Relaxed structures: P42/nmc ZrO2(100) on P4/nmm BiOF(001)

3 cells of ZrO2(100) on 4 of BiOF(001), with [001] along [110]; the film is strained by +1.4% and −2.2% in the plane and +1.2% along its normal. The learned potential PET-MAD placed the film on the substrate, for up to three pairs of terminations. DFT then relaxed up to 6 Å on each side of the interface, with the rest of the substrate held and the rest of the film rigid, and the same atoms of each slab alone.

The interface (24 Bi, 24 F, 90 O and 33 Zr atoms), relaxed in r2SCAN+rVV10:
171
Lattice="3.7289 3.7289 0 -7.4578 7.4578 0 0 0 50.4" pbc="T T F"
F -1.728 3.902 6.543
F 2.001 3.902 6.543
F -5.457 7.631 6.543
F -1.728 7.631 6.543
Bi -0.102 1.746 7.367
Bi -3.831 5.475 7.367
Bi -0.102 5.475 7.367
Bi -3.831 9.204 7.367
O 1.844 1.847 8.675
O -0.016 3.707 8.674
O -1.885 5.576 8.675
O 1.844 5.576 8.675
O -3.744 7.436 8.674
O -0.016 7.436 8.674
O -1.885 9.305 8.675
O -3.744 11.164 8.674
Bi -1.91 3.669 9.963
Bi 1.819 3.669 9.963
Bi -5.639 7.398 9.963
Bi -1.91 7.398 9.963
F 0.049 1.938 10.836
F -3.68 5.666 10.836
F 0.049 5.666 10.836
F -3.68 9.395 10.836
F -1.864 3.729 12.716
F 1.864 3.729 12.716
F -5.593 7.458 12.716
F -1.864 7.458 12.716
Bi 0 1.864 13.566
Bi -3.729 5.593 13.566
Bi 0 5.593 13.566
Bi -3.729 9.322 13.566
O 0 0 14.864
O -1.864 1.864 14.864
O 1.864 1.864 14.864
O -3.729 3.729 14.864
O 0 3.729 14.864
O -5.593 5.593 14.864
O -1.864 5.593 14.864
O -3.729 7.458 14.864
Bi -1.864 3.729 16.161
Bi 1.864 3.729 16.161
Bi -5.593 7.458 16.161
Bi -1.864 7.458 16.161
F 0 1.864 17.011
F -3.729 5.593 17.011
F 0 5.593 17.011
F -3.729 9.322 17.011
F -1.718 3.61 18.888
F 2.116 3.985 18.908
F -2.059 7.321 18.92
F -5.689 7.576 18.903
Bi -0.05 1.832 19.699
Bi -3.77 5.583 19.809
Bi -0.055 5.576 19.779
Bi -3.749 9.274 19.785
O 0.044 0.068 21.032
O -1.817 1.919 21.017
O -1.934 5.486 21.012
O -3.846 7.401 21.03
O -0.061 7.358 21.049
O -1.973 9.28 21.067
O 0.055 3.829 21.203
O -5.496 9.392 21.217
Bi 1.913 3.798 22.348
Bi -1.9 3.763 22.354
Bi -5.582 7.455 22.366
Bi -1.812 7.521 22.515
F -3.909 5.382 22.903
F 0.512 2.379 23.496
F -0.798 5.571 23.487
F -3.753 8.536 23.494
O -1.584 7.748 25.301
O -1.016 3.437 25.384
O 0.886 5.119 25.429
O -3.361 5.974 25.422
O -5.894 8.317 25.384
O -4.214 10.221 25.43
Zr 1.073 2.948 25.689
Zr -1.33 5.485 25.688
Zr -3.847 8.004 25.69
Zr -1.969 2.393 27.011
Zr -4.401 4.932 26.991
Zr -6.94 7.365 27.012
O 0.107 1.982 27.214
O 1.994 3.87 27.31
O -2.351 4.499 27.254
O -0.462 6.401 27.26
O -4.834 6.982 27.256
O -2.931 8.871 27.261
O 1.359 5.739 29.079
O -1.106 8.226 29.065
O -3.594 10.692 29.079
Zr 1.452 3.329 29.233
O -0.496 3.866 29.197
Zr -1.032 5.816 29.221
O -2.972 6.362 29.209
Zr -3.519 8.303 29.221
O -5.468 8.838 29.197
O 0.365 2.242 30.933
Zr -1.627 2.736 30.933
O 2.22 4.095 30.933
O -2.121 4.728 30.933
Zr -4.113 5.222 30.933
O -0.266 6.581 30.933
O -4.607 7.214 30.933
Zr -6.599 7.708 30.933
O -2.752 9.067 30.933
Zr 1.503 3.374 32.753
O -0.489 3.866 32.752
O 1.387 5.74 32.752
Zr -0.983 5.86 32.753
O -2.975 6.352 32.752
O -1.099 8.225 32.752
Zr -3.469 8.346 32.753
O -5.461 8.838 32.752
O -3.585 10.711 32.752
O 0.365 2.242 34.572
Zr -1.627 2.736 34.572
O 2.22 4.095 34.572
O -2.121 4.728 34.572
Zr -4.113 5.222 34.572
O -0.266 6.581 34.572
O -4.607 7.214 34.572
Zr -6.599 7.708 34.572
O -2.752 9.067 34.572
Zr 1.503 3.374 36.392
O -0.489 3.866 36.391
O 1.387 5.74 36.391
Zr -0.983 5.86 36.392
O -2.975 6.352 36.391
O -1.099 8.225 36.391
Zr -3.469 8.346 36.392
O -5.461 8.838 36.391
O -3.585 10.711 36.391
O 0.365 2.242 38.211
Zr -1.627 2.736 38.211
O 2.22 4.095 38.211
O -2.121 4.728 38.211
Zr -4.113 5.222 38.211
O -0.266 6.581 38.211
O -4.607 7.214 38.211
Zr -6.599 7.708 38.211
O -2.752 9.067 38.211
Zr 1.451 3.328 39.901
O -0.493 3.87 39.928
Zr -1.035 5.814 39.901
O -2.979 6.356 39.928
Zr -3.521 8.3 39.901
O -5.465 8.841 39.928
O 1.372 5.731 40.075
O -1.114 8.217 40.075
O -3.6 10.703 40.075
O 0.077 1.95 41.932
O 1.972 3.846 41.864
O -2.409 4.436 41.932
O -0.514 6.332 41.864
O -4.895 6.922 41.932
O -3 8.818 41.864
Zr -2.009 2.35 42.188
Zr -4.495 4.835 42.188
Zr -6.98 7.322 42.188
Zr 1.06 2.934 43.435
Zr -1.426 5.42 43.435
Zr -3.912 7.906 43.435
O 0.756 5.116 43.733
O -1.73 7.602 43.733
O -4.216 10.088 43.733
O -0.998 3.359 43.806
O -3.484 5.845 43.806
O -5.97 8.331 43.806

The strained slab of P42/nmc ZrO2(100) alone (66 O and 33 Zr atoms), relaxed in r2SCAN+rVV10:
99
Lattice="3.7289 3.7289 0 -7.4578 7.4578 0 0 0 32" pbc="T T F"
O -1.034 3.33 6.778
O 0.728 5.093 6.85
O -3.52 5.816 6.779
O -1.758 7.579 6.85
O -6.006 8.302 6.779
O -4.244 10.065 6.85
Zr 1.034 2.912 7.139
Zr -1.452 5.398 7.139
Zr -3.938 7.884 7.139
Zr -2.033 2.332 8.392
Zr -4.518 4.818 8.392
Zr -7.004 7.304 8.392
O 0.062 1.941 8.654
O 1.956 3.834 8.702
O -2.424 4.426 8.654
O -0.53 6.32 8.702
O -4.91 6.912 8.654
O -3.016 8.806 8.702
O 1.34 5.704 10.496
O -1.146 8.19 10.496
O -3.632 10.676 10.496
O -0.523 3.843 10.638
O -3.009 6.329 10.638
O -5.495 8.815 10.637
Zr 1.423 3.303 10.665
Zr -1.063 5.789 10.665
Zr -3.549 8.275 10.665
O 0.339 2.219 12.362
Zr -1.653 2.713 12.361
O 2.194 4.073 12.361
O -2.147 4.705 12.362
Zr -4.139 5.199 12.361
O -0.292 6.559 12.361
O -4.633 7.191 12.362
Zr -6.625 7.685 12.361
O -2.778 9.045 12.361
Zr 1.477 3.351 14.181
O -0.515 3.844 14.181
O 1.361 5.717 14.181
Zr -1.009 5.837 14.181
O -3.001 6.33 14.181
O -1.125 8.203 14.181
Zr -3.495 8.323 14.181
O -5.487 8.816 14.181
O -3.611 10.689 14.181
O 0.339 2.219 16.001
Zr -1.653 2.713 16
O 2.194 4.073 16
O -2.147 4.705 16.001
Zr -4.139 5.199 16
O -0.292 6.559 16
O -4.633 7.191 16.001
Zr -6.625 7.685 16
O -2.778 9.045 16
Zr 1.477 3.351 17.82
O -0.515 3.844 17.82
O 1.361 5.717 17.82
Zr -1.009 5.837 17.82
O -3.001 6.33 17.82
O -1.125 8.203 17.82
Zr -3.495 8.323 17.82
O -5.487 8.816 17.82
O -3.611 10.689 17.82
O 0.339 2.219 19.64
Zr -1.653 2.713 19.639
O 2.194 4.073 19.639
O -2.147 4.705 19.64
Zr -4.139 5.199 19.639
O -0.292 6.559 19.639
O -4.633 7.191 19.64
Zr -6.625 7.685 19.639
O -2.778 9.045 19.639
Zr 1.424 3.306 21.329
Zr -1.062 5.791 21.329
Zr -3.547 8.277 21.329
O -0.519 3.847 21.356
O -3.005 6.333 21.356
O -5.491 8.819 21.356
O 1.345 5.708 21.503
O -1.14 8.194 21.503
O -3.626 10.68 21.503
O 1.945 3.823 23.293
O -0.541 6.309 23.293
O -3.026 8.795 23.293
O 0.051 1.927 23.36
O -2.435 4.413 23.36
O -4.921 6.899 23.36
Zr -2.035 2.327 23.617
Zr -4.521 4.813 23.617
Zr -7.006 7.299 23.617
Zr 1.033 2.911 24.864
Zr -1.452 5.397 24.864
Zr -3.938 7.883 24.864
O -1.024 3.336 25.235
O 0.73 5.093 25.161
O -3.51 5.822 25.235
O -1.756 7.579 25.161
O -5.996 8.308 25.235
O -4.242 10.065 25.161
